Relaxed structures from a DFT study of an adlayer of CH3C on Mo(111)

They can include metastable forms and reference structures, such as a clean host or a free molecule. Learned potentials proposed many of the starting structures, and made any amorphous part.

A slab (C8H12Mo84), relaxed in rev-vdW-DF2 with the first 42 atoms held:
104
Lattice="11.7814 0 0 -5.8907 10.203 0 0 0 27.5" pbc="T T F"
Mo 9.257 0.486 6
Mo 1.683 1.943 6
Mo 5.891 3.401 6
Mo -1.683 4.859 6
Mo 2.525 6.316 6
Mo 6.732 7.774 6
Mo -0.841 9.231 6
Mo 6.732 0.972 6.909
Mo -0.841 2.429 6.909
Mo 3.366 3.887 6.909
Mo 7.574 5.344 6.909
Mo 0 6.802 6.909
Mo 4.208 8.26 6.909
Mo -3.366 9.717 6.909
Mo 0 0 7.818
Mo 4.208 1.458 7.818
Mo 8.415 2.915 7.818
Mo 0.842 4.373 7.818
Mo 5.049 5.83 7.818
Mo -2.525 7.288 7.818
Mo 1.683 8.745 7.818
Mo 9.257 0.486 8.727
Mo 1.683 1.943 8.727
Mo 5.891 3.401 8.727
Mo -1.683 4.859 8.727
Mo 2.525 6.316 8.727
Mo 6.732 7.774 8.727
Mo -0.841 9.231 8.727
Mo 6.732 0.972 9.636
Mo -0.841 2.429 9.636
Mo 3.366 3.887 9.636
Mo 7.574 5.344 9.636
Mo 0 6.802 9.636
Mo 4.208 8.26 9.636
Mo -3.366 9.717 9.636
Mo 0 0 10.545
Mo 4.208 1.458 10.545
Mo 8.415 2.915 10.545
Mo 0.842 4.373 10.545
Mo 5.049 5.83 10.545
Mo -2.525 7.288 10.545
Mo 1.683 8.745 10.545
Mo 9.273 0.489 11.463
Mo 1.672 1.947 11.462
Mo 5.9 3.402 11.45
Mo -1.693 4.862 11.462
Mo 2.532 6.319 11.455
Mo 6.738 7.772 11.472
Mo -0.85 9.232 11.452
Mo 6.74 0.968 12.38
Mo -0.85 2.429 12.388
Mo 3.365 3.874 12.381
Mo 7.573 5.339 12.386
Mo -0.008 6.791 12.377
Mo 4.221 8.251 12.401
Mo -3.384 9.705 12.389
Mo 0.004 0.007 13.33
Mo 4.209 1.481 13.269
Mo 8.431 2.905 13.315
Mo 0.826 4.419 13.281
Mo 5.074 5.797 13.301
Mo -2.525 7.312 13.327
Mo 1.703 8.755 13.269
Mo 1.661 1.936 14.237
Mo 2.531 6.273 14.228
Mo -0.865 9.22 14.215
Mo 9.252 0.447 14.305
Mo 5.877 3.356 14.267
Mo -1.714 4.843 14.299
Mo 6.679 7.755 14.333
Mo 6.681 0.903 14.987
Mo 3.284 3.872 15.014
Mo 7.618 5.367 15.044
Mo 0.107 6.948 15.027
Mo 4.154 8.149 15.028
Mo -0.735 2.503 15.065
Mo -3.263 9.874 15.057
Mo 4.215 1.475 15.76
Mo 8.356 2.805 15.834
Mo 0.732 4.424 15.839
Mo 5.051 5.667 15.823
Mo -2.584 7.269 15.814
Mo 1.693 8.742 15.766
Mo 5.828 10.138 15.839
C 9.894 1.225 16.282
C 6.565 4.037 16.299
C -1.064 5.717 16.265
C -4.397 8.577 16.257
C 5.857 3.972 17.631
C -1.025 5.062 17.624
C 6.802 8.49 17.65
C 9.267 1.165 17.655
H -0.285 4.176 17.709
H 4.878 4.572 17.693
H 8.301 1.78 17.757
H 5.827 9.085 17.774
H 8.926 0.147 17.93
H 5.51 2.947 17.879
H -1.985 4.58 17.89
H 6.488 7.464 17.92
H 9.934 1.549 18.448
H -0.723 5.757 18.425
H -4.303 8.89 18.425
H 6.48 4.348 18.462

A slab (C10H15Mo84), relaxed in rev-vdW-DF2 with the first 42 atoms held:
109
Lattice="11.7814 0 0 -5.8907 10.203 0 0 0 27.5" pbc="T T F"
Mo 9.257 0.486 6
Mo 1.683 1.943 6
Mo 5.891 3.401 6
Mo -1.683 4.859 6
Mo 2.525 6.316 6
Mo 6.732 7.774 6
Mo -0.841 9.231 6
Mo 6.732 0.972 6.909
Mo -0.841 2.429 6.909
Mo 3.366 3.887 6.909
Mo 7.574 5.344 6.909
Mo 0 6.802 6.909
Mo 4.208 8.26 6.909
Mo -3.366 9.717 6.909
Mo 0 0 7.818
Mo 4.208 1.458 7.818
Mo 8.415 2.915 7.818
Mo 0.842 4.373 7.818
Mo 5.049 5.83 7.818
Mo -2.525 7.288 7.818
Mo 1.683 8.745 7.818
Mo 9.257 0.486 8.727
Mo 1.683 1.943 8.727
Mo 5.891 3.401 8.727
Mo -1.683 4.859 8.727
Mo 2.525 6.316 8.727
Mo 6.732 7.774 8.727
Mo -0.841 9.231 8.727
Mo 6.732 0.972 9.636
Mo -0.841 2.429 9.636
Mo 3.366 3.887 9.636
Mo 7.574 5.344 9.636
Mo 0 6.802 9.636
Mo 4.208 8.26 9.636
Mo -3.366 9.717 9.636
Mo 0 0 10.545
Mo 4.208 1.458 10.545
Mo 8.415 2.915 10.545
Mo 0.842 4.373 10.545
Mo 5.049 5.83 10.545
Mo -2.525 7.288 10.545
Mo 1.683 8.745 10.545
Mo -0.834 9.23 11.449
Mo 9.26 0.483 11.461
Mo 1.69 1.947 11.453
Mo 5.902 3.404 11.461
Mo -1.689 4.865 11.455
Mo 2.535 6.318 11.463
Mo 6.718 7.773 11.461
Mo 6.745 0.967 12.371
Mo -0.854 2.42 12.385
Mo 3.369 3.879 12.39
Mo 7.558 5.345 12.383
Mo 0.001 6.796 12.385
Mo 4.204 8.256 12.386
Mo -3.367 9.705 12.366
Mo 0.017 0.041 13.294
Mo 4.251 1.44 13.277
Mo 8.43 2.941 13.309
Mo 0.848 4.386 13.279
Mo -2.538 7.332 13.277
Mo 1.698 8.733 13.318
Mo 5.053 5.822 13.351
Mo 1.664 1.928 14.22
Mo -1.717 4.85 14.223
Mo -0.836 9.165 14.247
Mo 9.242 0.458 14.3
Mo 5.857 3.366 14.288
Mo 2.493 6.273 14.29
Mo 6.686 7.764 14.277
Mo 6.793 0.978 15.023
Mo 3.321 3.787 15.017
Mo 7.67 5.447 15.049
Mo -0.09 6.741 15.016
Mo 4.265 8.311 15.028
Mo -3.325 9.837 15.019
Mo -0.756 2.578 15.059
Mo 4.27 1.322 15.829
Mo 8.37 2.872 15.844
Mo 0.834 4.385 15.77
Mo 4.965 5.709 15.819
Mo -2.659 7.338 15.839
Mo 1.613 8.629 15.85
Mo 5.843 10.201 15.854
C 9.93 1.269 16.283
C 6.551 4.155 16.264
C 3.165 7.039 16.273
C -4.463 8.615 16.309
C -0.123 9.886 16.33
C 9.953 0.594 17.632
C 6.561 3.511 17.63
C -4.39 7.91 17.641
C -0.87 9.837 17.64
H 4.045 0.25 17.682
H 7.294 2.627 17.723
H -3.622 7.044 17.706
C 2.565 6.972 17.656
H 4.819 9.925 17.711
H 1.595 7.581 17.771
H 8.998 0.091 17.877
H 5.589 3.047 17.891
H 2.24 5.952 17.939
H 6.45 7.388 17.896
H -1.228 8.815 17.883
H 6.858 4.207 18.435
H 3.239 7.364 18.439
H 5.629 0.009 18.483
H 10.235 1.278 18.45
H -4.108 8.592 18.463

A slab (C10H15Mo84), relaxed in rev-vdW-DF2 with the first 42 atoms held:
109
Lattice="11.7814 0 0 -5.8907 10.203 0 0 0 27.5" pbc="T T F"
Mo 9.257 0.486 6
Mo 1.683 1.943 6
Mo 5.891 3.401 6
Mo -1.683 4.859 6
Mo 2.525 6.316 6
Mo 6.732 7.774 6
Mo -0.841 9.231 6
Mo 6.732 0.972 6.909
Mo -0.841 2.429 6.909
Mo 3.366 3.887 6.909
Mo 7.574 5.344 6.909
Mo 0 6.802 6.909
Mo 4.208 8.26 6.909
Mo -3.366 9.717 6.909
Mo 0 0 7.818
Mo 4.208 1.458 7.818
Mo 8.415 2.915 7.818
Mo 0.842 4.373 7.818
Mo 5.049 5.83 7.818
Mo -2.525 7.288 7.818
Mo 1.683 8.745 7.818
Mo 9.257 0.486 8.727
Mo 1.683 1.943 8.727
Mo 5.891 3.401 8.727
Mo -1.683 4.859 8.727
Mo 2.525 6.316 8.727
Mo 6.732 7.774 8.727
Mo -0.841 9.231 8.727
Mo 6.732 0.972 9.636
Mo -0.841 2.429 9.636
Mo 3.366 3.887 9.636
Mo 7.574 5.344 9.636
Mo 0 6.802 9.636
Mo 4.208 8.26 9.636
Mo -3.366 9.717 9.636
Mo 0 0 10.545
Mo 4.208 1.458 10.545
Mo 8.415 2.915 10.545
Mo 0.842 4.373 10.545
Mo 5.049 5.83 10.545
Mo -2.525 7.288 10.545
Mo 1.683 8.745 10.545
Mo -1.676 4.858 11.448
Mo 9.249 0.49 11.457
Mo 1.692 1.948 11.461
Mo 5.879 3.402 11.459
Mo 2.526 6.316 11.463
Mo 6.738 7.777 11.453
Mo -0.827 9.233 11.465
Mo 6.715 0.972 12.382
Mo -0.842 2.424 12.386
Mo 3.365 3.883 12.385
Mo 7.574 5.332 12.365
Mo 0.01 6.795 12.377
Mo 4.196 8.249 12.386
Mo -3.359 9.711 12.389
Mo 0.011 0.02 13.276
Mo 4.211 1.454 13.327
Mo 8.4 2.959 13.274
Mo 0.858 4.361 13.316
Mo 5.062 5.864 13.295
Mo -2.481 7.273 13.279
Mo 1.697 8.766 13.333
Mo 9.23 0.48 14.225
Mo -1.681 4.794 14.248
Mo 6.713 7.756 14.216
Mo 1.661 1.907 14.285
Mo 5.843 3.384 14.277
Mo 2.51 6.281 14.304
Mo -0.887 9.201 14.3
Mo 6.828 1.075 15.044
Mo -0.93 2.37 15.013
Mo 3.418 3.917 15.046
Mo 7.614 5.461 15.018
Mo 0.058 6.811 15.03
Mo -3.417 9.624 15.012
Mo 4.322 8.416 15.051
Mo 0.004 0.017 15.772
Mo 4.115 1.351 15.839
Mo 8.284 2.957 15.837
Mo 4.993 5.814 15.847
Mo -2.47 7.153 15.829
Mo 1.642 8.697 15.818
Mo 0.776 4.26 15.851
C 2.301 2.656 16.302
C 6.478 4.236 16.303
C -0.973 5.505 16.323
C 3.21 7.115 16.259
C -0.195 9.999 16.254
C 6.56 3.546 17.643
C -1.717 5.452 17.636
C 3.213 6.475 17.625
C 1.653 2.602 17.663
H 7.326 2.679 17.713
H 3.956 5.595 17.724
H -2.692 6.068 17.679
C -0.762 9.914 17.652
H 4.169 0.323 17.798
H 0.687 3.222 17.753
H 1.304 1.587 17.939
H 5.619 3.033 17.916
H -2.077 4.43 17.876
H 2.248 5.993 17.878
H -1.086 8.892 17.927
H 5.825 0.092 18.421
H 3.504 7.172 18.43
H 2.31 2.984 18.466
H 6.851 4.238 18.454
H -1.107 5.824 18.478

A slab (C10H15Mo84), relaxed in rev-vdW-DF2 with the first 42 atoms held:
109
Lattice="11.7814 0 0 -5.8907 10.203 0 0 0 27.5" pbc="T T F"
Mo 9.257 0.486 6
Mo 1.683 1.943 6
Mo 5.891 3.401 6
Mo -1.683 4.859 6
Mo 2.525 6.316 6
Mo 6.732 7.774 6
Mo -0.841 9.231 6
Mo 6.732 0.972 6.909
Mo -0.841 2.429 6.909
Mo 3.366 3.887 6.909
Mo 7.574 5.344 6.909
Mo 0 6.802 6.909
Mo 4.208 8.26 6.909
Mo -3.366 9.717 6.909
Mo 0 0 7.818
Mo 4.208 1.458 7.818
Mo 8.415 2.915 7.818
Mo 0.842 4.373 7.818
Mo 5.049 5.83 7.818
Mo -2.525 7.288 7.818
Mo 1.683 8.745 7.818
Mo 9.257 0.486 8.727
Mo 1.683 1.943 8.727
Mo 5.891 3.401 8.727
Mo -1.683 4.859 8.727
Mo 2.525 6.316 8.727
Mo 6.732 7.774 8.727
Mo -0.841 9.231 8.727
Mo 6.732 0.972 9.636
Mo -0.841 2.429 9.636
Mo 3.366 3.887 9.636
Mo 7.574 5.344 9.636
Mo 0 6.802 9.636
Mo 4.208 8.26 9.636
Mo -3.366 9.717 9.636
Mo 0 0 10.545
Mo 4.208 1.458 10.545
Mo 8.415 2.915 10.545
Mo 0.842 4.373 10.545
Mo 5.049 5.83 10.545
Mo -2.525 7.288 10.545
Mo 1.683 8.745 10.545
Mo 9.258 0.481 11.461
Mo 1.691 1.946 11.452
Mo 5.903 3.402 11.459
Mo -1.688 4.865 11.455
Mo 2.533 6.32 11.462
Mo 6.72 7.775 11.458
Mo -0.832 9.227 11.451
Mo 6.743 0.967 12.373
Mo -0.856 2.42 12.385
Mo 3.371 3.882 12.388
Mo 7.558 5.346 12.383
Mo -0.004 6.794 12.385
Mo 4.205 8.255 12.388
Mo -3.365 9.703 12.364
Mo 0.017 0.041 13.293
Mo 4.25 1.439 13.276
Mo 8.434 2.95 13.307
Mo 0.851 4.383 13.279
Mo 5.054 5.826 13.33
Mo -2.542 7.326 13.279
Mo 1.697 8.731 13.338
Mo 1.665 1.927 14.213
Mo -1.715 4.853 14.229
Mo 9.242 0.466 14.3
Mo 5.854 3.373 14.289
Mo 2.502 6.263 14.295
Mo 6.681 7.762 14.275
Mo -0.844 9.162 14.252
Mo 6.799 1.004 15.008
Mo 3.328 3.779 15.015
Mo -0.085 6.733 15.017
Mo 4.269 8.313 15.028
Mo -3.329 9.839 15.024
Mo -0.755 2.578 15.056
Mo 7.649 5.439 15.055
Mo 4.258 1.318 15.829
Mo 8.378 2.885 15.848
Mo 0.84 4.381 15.77
Mo 4.971 5.707 15.838
Mo -2.667 7.341 15.836
Mo 1.614 8.619 15.821
Mo 5.836 10.201 15.854
C 9.928 1.274 16.286
C 6.545 4.141 16.288
C 3.18 7.033 16.273
C -4.466 8.617 16.311
C -0.114 9.901 16.293
C 9.948 0.595 17.632
C 6.576 3.469 17.642
C -4.393 7.91 17.641
C -0.812 9.84 17.629
H 4.097 0.244 17.696
H 7.327 2.598 17.724
C 3.188 6.455 17.671
H -3.629 7.041 17.704
H 4.816 9.928 17.711
H 3.926 5.59 17.807
H 8.994 0.085 17.87
H 5.614 2.979 17.895
H 6.446 7.39 17.9
H -1.149 8.814 17.881
H 2.219 6 17.955
H 3.472 7.196 18.44
H 5.705 0.021 18.453
H 10.225 1.277 18.454
H 6.859 4.158 18.457
H -4.107 8.589 18.463

A slab (C10H15Mo84), relaxed in rev-vdW-DF2 with the first 42 atoms held:
109
Lattice="11.7814 0 0 -5.8907 10.203 0 0 0 27.5" pbc="T T F"
Mo 9.257 0.486 6
Mo 1.683 1.943 6
Mo 5.891 3.401 6
Mo -1.683 4.859 6
Mo 2.525 6.316 6
Mo 6.732 7.774 6
Mo -0.841 9.231 6
Mo 6.732 0.972 6.909
Mo -0.841 2.429 6.909
Mo 3.366 3.887 6.909
Mo 7.574 5.344 6.909
Mo 0 6.802 6.909
Mo 4.208 8.26 6.909
Mo -3.366 9.717 6.909
Mo 0 0 7.818
Mo 4.208 1.458 7.818
Mo 8.415 2.915 7.818
Mo 0.842 4.373 7.818
Mo 5.049 5.83 7.818
Mo -2.525 7.288 7.818
Mo 1.683 8.745 7.818
Mo 9.257 0.486 8.727
Mo 1.683 1.943 8.727
Mo 5.891 3.401 8.727
Mo -1.683 4.859 8.727
Mo 2.525 6.316 8.727
Mo 6.732 7.774 8.727
Mo -0.841 9.231 8.727
Mo 6.732 0.972 9.636
Mo -0.841 2.429 9.636
Mo 3.366 3.887 9.636
Mo 7.574 5.344 9.636
Mo 0 6.802 9.636
Mo 4.208 8.26 9.636
Mo -3.366 9.717 9.636
Mo 0 0 10.545
Mo 4.208 1.458 10.545
Mo 8.415 2.915 10.545
Mo 0.842 4.373 10.545
Mo 5.049 5.83 10.545
Mo -2.525 7.288 10.545
Mo 1.683 8.745 10.545
Mo 9.268 0.489 11.46
Mo 1.678 1.95 11.456
Mo 5.899 3.405 11.459
Mo -1.696 4.864 11.461
Mo 2.531 6.315 11.451
Mo 6.738 7.771 11.464
Mo -0.839 9.232 11.454
Mo 6.738 0.966 12.387
Mo -0.858 2.429 12.379
Mo 3.366 3.881 12.386
Mo 7.57 5.338 12.391
Mo 0.001 6.788 12.369
Mo 4.221 8.257 12.37
Mo -3.379 9.706 12.384
Mo 0.015 0.024 13.308
Mo 4.216 1.478 13.275
Mo 8.421 2.911 13.326
Mo 0.822 4.409 13.277
Mo 5.064 5.82 13.316
Mo -2.516 7.315 13.323
Mo 1.73 8.741 13.274
Mo 1.653 1.926 14.223
Mo 2.525 6.252 14.248
Mo -0.855 9.215 14.217
Mo 9.22 0.464 14.292
Mo 5.867 3.366 14.279
Mo -1.731 4.837 14.282
Mo 6.704 7.745 14.308
Mo 6.682 0.883 15.007
Mo 3.273 3.825 15.015
Mo 0.075 6.932 15.009
Mo 4.252 8.272 15.02
Mo -0.749 2.504 15.063
Mo 7.619 5.374 15.058
Mo -3.254 9.87 15.05
Mo 4.216 1.466 15.77
Mo 8.329 2.815 15.846
Mo 0.698 4.391 15.837
Mo -2.586 7.268 15.822
Mo 1.743 8.625 15.83
Mo 5.851 10.158 15.846
Mo 4.982 5.716 15.855
C 9.88 1.236 16.279
C 6.497 4.103 16.299
C -1.074 5.713 16.269
C 3.256 6.976 16.34
C -4.382 8.584 16.261
C -1.021 5.061 17.628
C 2.499 6.925 17.646
C 6.766 8.497 17.629
C 9.256 1.164 17.652
C 5.833 4.03 17.651
H -0.276 4.176 17.716
H 4.868 4.654 17.737
H 1.525 7.539 17.684
H 5.787 9.101 17.727
H 8.292 1.784 17.763
H 8.907 0.147 17.916
H 5.473 3.011 17.905
H -1.976 4.578 17.908
H 2.142 5.902 17.885
H 6.431 7.473 17.883
H 9.925 1.539 18.447
H -0.714 5.76 18.426
H -4.366 8.889 18.43
H 6.479 4.397 18.469
H 3.104 7.299 18.491

A slab (C14H21Mo84), relaxed in rev-vdW-DF2 with the first 42 atoms held:
119
Lattice="11.7814 0 0 -5.8907 10.203 0 0 0 27.5" pbc="T T F"
Mo 9.257 0.486 6
Mo 1.683 1.943 6
Mo 5.891 3.401 6
Mo -1.683 4.859 6
Mo 2.525 6.316 6
Mo 6.732 7.774 6
Mo -0.841 9.231 6
Mo 6.732 0.972 6.909
Mo -0.841 2.429 6.909
Mo 3.366 3.887 6.909
Mo 7.574 5.344 6.909
Mo 0 6.802 6.909
Mo 4.208 8.26 6.909
Mo -3.366 9.717 6.909
Mo 0 0 7.818
Mo 4.208 1.458 7.818
Mo 8.415 2.915 7.818
Mo 0.842 4.373 7.818
Mo 5.049 5.83 7.818
Mo -2.525 7.288 7.818
Mo 1.683 8.745 7.818
Mo 9.257 0.486 8.727
Mo 1.683 1.943 8.727
Mo 5.891 3.401 8.727
Mo -1.683 4.859 8.727
Mo 2.525 6.316 8.727
Mo 6.732 7.774 8.727
Mo -0.841 9.231 8.727
Mo 6.732 0.972 9.636
Mo -0.841 2.429 9.636
Mo 3.366 3.887 9.636
Mo 7.574 5.344 9.636
Mo 0 6.802 9.636
Mo 4.208 8.26 9.636
Mo -3.366 9.717 9.636
Mo 0 0 10.545
Mo 4.208 1.458 10.545
Mo 8.415 2.915 10.545
Mo 0.842 4.373 10.545
Mo 5.049 5.83 10.545
Mo -2.525 7.288 10.545
Mo 1.683 8.745 10.545
Mo 9.251 0.485 11.459
Mo 1.677 1.943 11.459
Mo 5.884 3.401 11.459
Mo -1.689 4.858 11.459
Mo 2.518 6.316 11.459
Mo 6.726 7.773 11.459
Mo -0.848 9.231 11.459
Mo 6.734 0.968 12.375
Mo -0.839 2.425 12.375
Mo 3.368 3.883 12.375
Mo 7.576 5.341 12.375
Mo 0.002 6.798 12.375
Mo 4.21 8.256 12.375
Mo -3.364 9.713 12.375
Mo 11.743 0.005 13.307
Mo 4.169 1.462 13.307
Mo 8.376 2.92 13.307
Mo 0.802 4.378 13.307
Mo 5.01 5.835 13.307
Mo -2.564 7.293 13.307
Mo 1.644 8.751 13.307
Mo 9.293 0.479 14.258
Mo 1.719 1.937 14.258
Mo 5.927 3.394 14.258
Mo -1.647 4.852 14.257
Mo 2.561 6.309 14.257
Mo 6.769 7.767 14.258
Mo -0.805 9.224 14.257
Mo 6.655 0.99 15.027
Mo -0.919 2.447 15.027
Mo 3.288 3.905 15.027
Mo 7.496 5.362 15.027
Mo -0.077 6.82 15.027
Mo 4.13 8.278 15.027
Mo -3.443 9.735 15.027
Mo 4.284 1.445 15.866
Mo 8.492 2.903 15.867
Mo 0.918 4.361 15.866
Mo 5.126 5.818 15.866
Mo -2.448 7.275 15.867
Mo 1.76 8.733 15.866
Mo -5.814 10.191 15.866
C 8.268 0.682 16.315
C 0.694 2.139 16.315
C 4.902 3.597 16.315
C -2.671 5.054 16.315
C 1.537 6.512 16.316
C 5.745 7.97 16.315
C -1.829 9.427 16.315
C 8.666 0.118 17.658
H 1.033 0.425 17.736
C 1.091 1.576 17.658
H 5.24 1.882 17.735
C 5.299 3.034 17.658
H 9.447 3.338 17.735
C -2.275 4.49 17.658
H 1.875 4.797 17.736
C 1.934 5.949 17.659
H 6.082 6.255 17.735
C 6.142 7.406 17.658
H -1.49 7.711 17.734
C -1.431 8.863 17.657
H 2.717 9.169 17.735
H 9.727 0.309 17.911
H 2.152 1.768 17.912
H 6.361 3.224 17.911
H -1.214 4.681 17.912
H 2.995 6.14 17.912
H 7.203 7.596 17.91
H -0.369 9.053 17.909
H 8.023 0.482 18.48
H 0.448 1.942 18.48
H 4.657 3.4 18.479
H 8.864 4.856 18.48
H 1.291 6.315 18.48
H 5.5 7.773 18.48
H -2.072 9.228 18.48

A slab (C14H21Mo84), relaxed in rev-vdW-DF2 with the first 42 atoms held:
119
Lattice="11.7814 0 0 -5.8907 10.203 0 0 0 27.5" pbc="T T F"
Mo 9.257 0.486 6
Mo 1.683 1.943 6
Mo 5.891 3.401 6
Mo -1.683 4.859 6
Mo 2.525 6.316 6
Mo 6.732 7.774 6
Mo -0.841 9.231 6
Mo 6.732 0.972 6.909
Mo -0.841 2.429 6.909
Mo 3.366 3.887 6.909
Mo 7.574 5.344 6.909
Mo 0 6.802 6.909
Mo 4.208 8.26 6.909
Mo -3.366 9.717 6.909
Mo 0 0 7.818
Mo 4.208 1.458 7.818
Mo 8.415 2.915 7.818
Mo 0.842 4.373 7.818
Mo 5.049 5.83 7.818
Mo -2.525 7.288 7.818
Mo 1.683 8.745 7.818
Mo 9.257 0.486 8.727
Mo 1.683 1.943 8.727
Mo 5.891 3.401 8.727
Mo -1.683 4.859 8.727
Mo 2.525 6.316 8.727
Mo 6.732 7.774 8.727
Mo -0.841 9.231 8.727
Mo 6.732 0.972 9.636
Mo -0.841 2.429 9.636
Mo 3.366 3.887 9.636
Mo 7.574 5.344 9.636
Mo 0 6.802 9.636
Mo 4.208 8.26 9.636
Mo -3.366 9.717 9.636
Mo 0 0 10.545
Mo 4.208 1.458 10.545
Mo 8.415 2.915 10.545
Mo 0.842 4.373 10.545
Mo 5.049 5.83 10.545
Mo -2.525 7.288 10.545
Mo 1.683 8.745 10.545
Mo 9.247 0.486 11.46
Mo 1.675 1.946 11.458
Mo 5.884 3.401 11.459
Mo -1.685 4.859 11.46
Mo 2.515 6.32 11.462
Mo 6.723 7.775 11.455
Mo -0.842 9.232 11.462
Mo 6.734 0.968 12.379
Mo -0.842 2.427 12.376
Mo 3.369 3.883 12.383
Mo 7.577 5.338 12.373
Mo 0.002 6.794 12.377
Mo 4.21 8.256 12.383
Mo -3.364 9.711 12.371
Mo 11.746 0.013 13.305
Mo 4.155 1.461 13.311
Mo 8.379 2.918 13.305
Mo 0.824 4.377 13.317
Mo 5.007 5.838 13.307
Mo -2.572 7.287 13.296
Mo 1.653 8.75 13.333
Mo 1.718 1.946 14.249
Mo 6.764 7.771 14.246
Mo 9.301 0.491 14.274
Mo 5.929 3.394 14.253
Mo -1.64 4.852 14.269
Mo 2.567 6.296 14.27
Mo -0.812 9.22 14.26
Mo 6.618 1 15.016
Mo -0.907 2.46 15.037
Mo 7.486 5.344 15.017
Mo -0.101 6.82 15.015
Mo 4.137 8.288 15.048
Mo -3.445 9.714 15.02
Mo 3.345 3.879 15.075
Mo 1.761 8.736 15.827
Mo 4.253 1.43 15.86
Mo 8.493 2.903 15.86
Mo 0.935 4.353 15.871
Mo 5.112 5.825 15.857
Mo -2.472 7.268 15.854
Mo -5.815 10.196 15.867
C 8.247 0.688 16.278
C 0.71 2.131 16.318
C -2.678 5.053 16.309
C 1.524 6.505 16.28
C 5.768 7.972 16.309
C -1.843 9.396 16.319
C 4.953 3.592 16.39
C 8.793 1.018 17.645
C 1.904 5.992 17.647
H 1.065 0.408 17.723
C 1.116 1.561 17.655
H 9.184 2.1 17.748
H 1.872 4.84 17.746
C -2.109 5.423 17.657
H -1.732 6.511 17.737
C 6.186 7.448 17.666
C -1.284 9.676 17.7
C 5.558 3.447 17.794
H 6.116 6.314 17.772
H 9.685 0.417 17.909
H 4.939 0.543 17.859
H 2.176 1.76 17.905
H 6.468 4.064 17.93
H -1.202 4.842 17.915
H 2.954 6.216 17.918
H 7.25 7.654 17.897
H -0.371 9.085 17.916
H 5.873 2.415 18.041
H 8.039 0.92 18.448
H 1.236 6.358 18.448
H 0.476 1.917 18.483
H -2.846 5.324 18.476
H 5.558 7.848 18.483
H -2.029 9.489 18.495
H 4.829 3.756 18.567

A slab (C14H21Mo84), relaxed in rev-vdW-DF2 with the first 42 atoms held:
119
Lattice="11.7814 0 0 -5.8907 10.203 0 0 0 27.5" pbc="T T F"
Mo 9.257 0.486 6
Mo 1.683 1.943 6
Mo 5.891 3.401 6
Mo -1.683 4.859 6
Mo 2.525 6.316 6
Mo 6.732 7.774 6
Mo -0.841 9.231 6
Mo 6.732 0.972 6.909
Mo -0.841 2.429 6.909
Mo 3.366 3.887 6.909
Mo 7.574 5.344 6.909
Mo 0 6.802 6.909
Mo 4.208 8.26 6.909
Mo -3.366 9.717 6.909
Mo 0 0 7.818
Mo 4.208 1.458 7.818
Mo 8.415 2.915 7.818
Mo 0.842 4.373 7.818
Mo 5.049 5.83 7.818
Mo -2.525 7.288 7.818
Mo 1.683 8.745 7.818
Mo 9.257 0.486 8.727
Mo 1.683 1.943 8.727
Mo 5.891 3.401 8.727
Mo -1.683 4.859 8.727
Mo 2.525 6.316 8.727
Mo 6.732 7.774 8.727
Mo -0.841 9.231 8.727
Mo 6.732 0.972 9.636
Mo -0.841 2.429 9.636
Mo 3.366 3.887 9.636
Mo 7.574 5.344 9.636
Mo 0 6.802 9.636
Mo 4.208 8.26 9.636
Mo -3.366 9.717 9.636
Mo 0 0 10.545
Mo 4.208 1.458 10.545
Mo 8.415 2.915 10.545
Mo 0.842 4.373 10.545
Mo 5.049 5.83 10.545
Mo -2.525 7.288 10.545
Mo 1.683 8.745 10.545
Mo 9.251 0.485 11.46
Mo 1.677 1.943 11.46
Mo 5.884 3.4 11.46
Mo -1.689 4.858 11.459
Mo 2.518 6.316 11.46
Mo 6.726 7.773 11.46
Mo -0.848 9.231 11.459
Mo 6.734 0.968 12.375
Mo -0.84 2.426 12.374
Mo 3.368 3.883 12.375
Mo 7.576 5.341 12.374
Mo 0.002 6.798 12.374
Mo 4.209 8.256 12.375
Mo -3.364 9.713 12.374
Mo 11.742 0.005 13.307
Mo 4.169 1.463 13.308
Mo 8.377 2.92 13.307
Mo 0.803 4.378 13.307
Mo 5.01 5.835 13.307
Mo -2.563 7.293 13.307
Mo 1.644 8.751 13.308
Mo 9.292 0.479 14.256
Mo 1.718 1.937 14.256
Mo 5.926 3.394 14.256
Mo -1.648 4.851 14.255
Mo 2.56 6.309 14.256
Mo 6.767 7.767 14.256
Mo -0.806 9.224 14.256
Mo 6.655 0.99 15.028
Mo -0.918 2.447 15.028
Mo 3.288 3.905 15.028
Mo 7.496 5.362 15.028
Mo -0.077 6.82 15.028
Mo 4.13 8.277 15.028
Mo -3.444 9.736 15.028
Mo 4.284 1.446 15.867
Mo 8.492 2.904 15.867
Mo 0.917 4.362 15.867
Mo 5.125 5.819 15.867
Mo -2.448 7.277 15.866
Mo 1.759 8.735 15.867
Mo -5.814 10.192 15.867
C 8.269 0.683 16.316
C 0.694 2.141 16.316
C 4.902 3.598 16.316
C -2.671 5.055 16.315
C 1.536 6.514 16.317
C 5.744 7.971 16.316
C -1.83 9.428 16.315
C 8.67 0.119 17.657
H 1.041 0.424 17.733
C 1.096 1.576 17.657
H 5.253 1.882 17.731
C 5.305 3.034 17.656
H 9.457 3.339 17.732
C -2.27 4.491 17.656
H 1.879 4.797 17.733
C 1.937 5.949 17.658
H 6.094 6.255 17.731
C 6.147 7.407 17.657
H -1.491 7.712 17.736
C -1.433 8.864 17.658
H 2.724 9.17 17.732
H 9.731 0.311 17.909
H 2.157 1.769 17.909
H 6.366 3.229 17.908
H -1.209 4.684 17.908
H 2.999 6.14 17.909
H 7.208 7.601 17.908
H -0.372 9.055 17.912
H 8.028 0.481 18.481
H 0.455 1.94 18.482
H 4.664 3.396 18.482
H 8.87 4.853 18.48
H 1.297 6.313 18.482
H 5.506 7.768 18.482
H -2.075 9.23 18.48
